Relaxed point defects in BaRu2Ge2 (I4/mmm)

Each is one defect in a periodic cell, named by the atoms that it adds and removes. Nearby atoms may have rearranged, and its site needn't be the most stable one. Unless it was free, the lattice is the bulk crystal's, which may come from another functional.

One Ba vacancy (Ba9Ge20Ru20), relaxed in r2SCAN:
49
Lattice="-4.3744 -8.7489 0 -8.7489 4.3744 0 0 8.7489 -11.1313" pbc="T T T"
Ge -10.945 2.198 -9.406
Ge -6.552 2.173 -9.405
Ge -10.95 6.552 -9.405
Ge -6.562 6.561 -9.401
Ge -2.175 6.569 -9.407
Ru -4.373 -2.171 -8.351
Ru -6.547 -0.004 -8.35
Ru -8.749 2.187 -8.368
Ru -6.57 4.368 -8.364
Ru -2.187 4.374 -8.368
Ru -8.755 6.573 -8.364
Ru -4.369 6.553 -8.365
Ru -6.552 8.753 -8.364
Ru -4.377 2.174 -8.349
Ru -10.952 4.376 -8.349
Ge -8.733 -0.003 -7.326
Ge -4.375 0.001 -7.293
Ge -8.763 4.379 -7.33
Ge -4.376 4.362 -7.326
Ge -8.746 8.766 -7.327
Ba -6.56 -2.189 -5.562
Ba -10.934 2.187 -5.566
Ba -6.562 2.187 -5.566
Ba -2.189 2.188 -5.565
Ba -6.563 6.564 -5.569
Ge -4.377 -4.392 -3.804
Ge -8.747 0.013 -3.805
Ge -4.36 -0.004 -3.801
Ge -8.748 4.374 -3.839
Ge -4.39 4.377 -3.805
Ru -6.572 -4.379 -2.767
Ru -8.755 -2.179 -2.767
Ru -4.369 -2.199 -2.767
Ru -10.937 0 -2.763
Ru -6.554 0.007 -2.767
Ru -2.171 -0.001 -2.782
Ru -8.746 2.201 -2.783
Ru -4.375 2.187 -2.763
Ru -6.577 4.378 -2.781
Ru -8.751 6.545 -2.78
Ge -10.949 -2.195 -1.724
Ge -6.562 -2.186 -1.73
Ge -2.174 -2.177 -1.726
Ge -6.571 2.202 -1.726
Ge -2.178 2.176 -1.726
Ba -8.811 -4.368 0.001
Ba -4.381 -4.436 0
Ba -4.312 -0.007 -0.001
Ba -8.742 0.062 0

One Ru vacancy (Ba10Ge20Ru19), relaxed in r2SCAN:
49
Lattice="-4.3744 -8.7489 0 -8.7489 4.3744 0 0 8.7489 -11.1313" pbc="T T T"
Ba -4.365 0.024 -11.129
Ba -4.382 4.354 -11.13
Ge -2.186 6.561 -9.479
Ge -10.912 2.171 -9.429
Ge -6.587 6.578 -9.425
Ge -6.537 2.186 -9.275
Ge -10.96 6.564 -9.274
Ru -6.58 -0.027 -8.354
Ru -2.168 4.401 -8.352
Ru -4.379 6.553 -8.398
Ru -8.743 10.945 -8.397
Ru -8.739 2.182 -8.3
Ru -10.907 4.355 -8.342
Ru -6.589 4.394 -8.342
Ru -8.758 6.566 -8.298
Ru -6.562 8.75 -8.348
Ge -4.371 0.022 -7.421
Ge -4.377 4.352 -7.422
Ge -8.764 -0.024 -7.271
Ge -8.733 8.774 -7.268
Ge -8.748 4.373 -7.214
Ba -6.564 -2.185 -5.563
Ba -10.941 2.192 -5.55
Ba -6.534 2.175 -5.567
Ba -2.211 2.195 -5.567
Ba -6.555 6.558 -5.551
Ge -4.374 -4.369 -3.841
Ge -8.748 0.004 -3.832
Ge -4.375 0.001 -3.799
Ge -8.747 4.368 -3.85
Ge -4.373 4.371 -3.808
Ru -6.557 -4.372 -2.782
Ru -8.748 -2.185 -2.782
Ru -4.372 -2.19 -2.772
Ru -10.938 0.003 -2.787
Ru -6.565 0.001 -2.775
Ru -2.18 -0.002 -2.783
Ru -8.748 2.189 -2.782
Ru -4.375 2.187 -2.763
Ru -6.565 4.369 -2.784
Ru -8.749 6.56 -2.81
Ge -10.943 -2.188 -1.763
Ge -2.176 2.188 -1.752
Ge -6.561 -2.187 -1.728
Ge -2.183 -2.188 -1.726
Ge -6.568 2.187 -1.721
Ba -8.75 -4.375 0
Ba -8.755 -0.009 -0.013
Ba -4.367 0.007 -0.013

One Ge vacancy (Ba10Ge19Ru20, net moment 0.8 μB), relaxed in r2SCAN:
49
Lattice="-4.3744 -8.7489 0 -8.7489 4.3744 0 0 8.7489 -11.1313" pbc="T T T"
Ba -4.386 4.32 -11.09
Ba -8.759 4.37 -11.092
Ba -4.347 8.735 -11.114
Ba -8.754 8.765 -11.105
Ge -10.932 2.153 -9.467
Ge -2.188 6.519 -9.454
Ge -6.557 6.558 -9.366
Ge -6.562 2.133 -9.31
Ge -10.943 6.517 -9.317
Ru -6.472 -0.11 -8.335
Ru -4.376 2.095 -8.316
Ru -8.773 2.178 -8.312
Ru -11.031 4.275 -8.341
Ru -6.588 4.364 -8.322
Ru -2.205 4.377 -8.337
Ru -4.359 6.54 -8.325
Ru -8.742 6.638 -8.304
Ru -6.518 8.765 -8.344
Ru -4.366 -1.503 -8.214
Ge -8.74 8.965 -7.441
Ge -8.703 -0.01 -7.278
Ge -4.395 4.323 -7.304
Ge -8.789 4.396 -7.323
Ba -6.55 -2.185 -5.554
Ba -6.527 2.136 -5.588
Ba -2.208 2.168 -5.598
Ba -6.578 6.574 -5.585
Ba -10.944 2.208 -5.55
Ge -8.737 4.364 -3.85
Ge -4.378 -4.378 -3.823
Ge -8.756 -0.011 -3.828
Ge -4.374 4.372 -3.842
Ge -4.378 -0.016 -3.685
Ru -6.566 -4.379 -2.772
Ru -8.749 -2.197 -2.772
Ru -10.941 -0.009 -2.766
Ru -2.166 -0.009 -2.756
Ru -8.748 2.18 -2.78
Ru -4.374 2.195 -2.752
Ru -6.557 4.366 -2.782
Ru -8.747 6.552 -2.79
Ru -4.379 -2.214 -2.721
Ru -6.58 -0.013 -2.733
Ge -10.936 -2.198 -1.741
Ge -6.576 -2.207 -1.697
Ge -2.176 -2.204 -1.71
Ge -6.567 2.188 -1.717
Ge -2.18 2.188 -1.728
Ba -8.748 4.388 -0.03
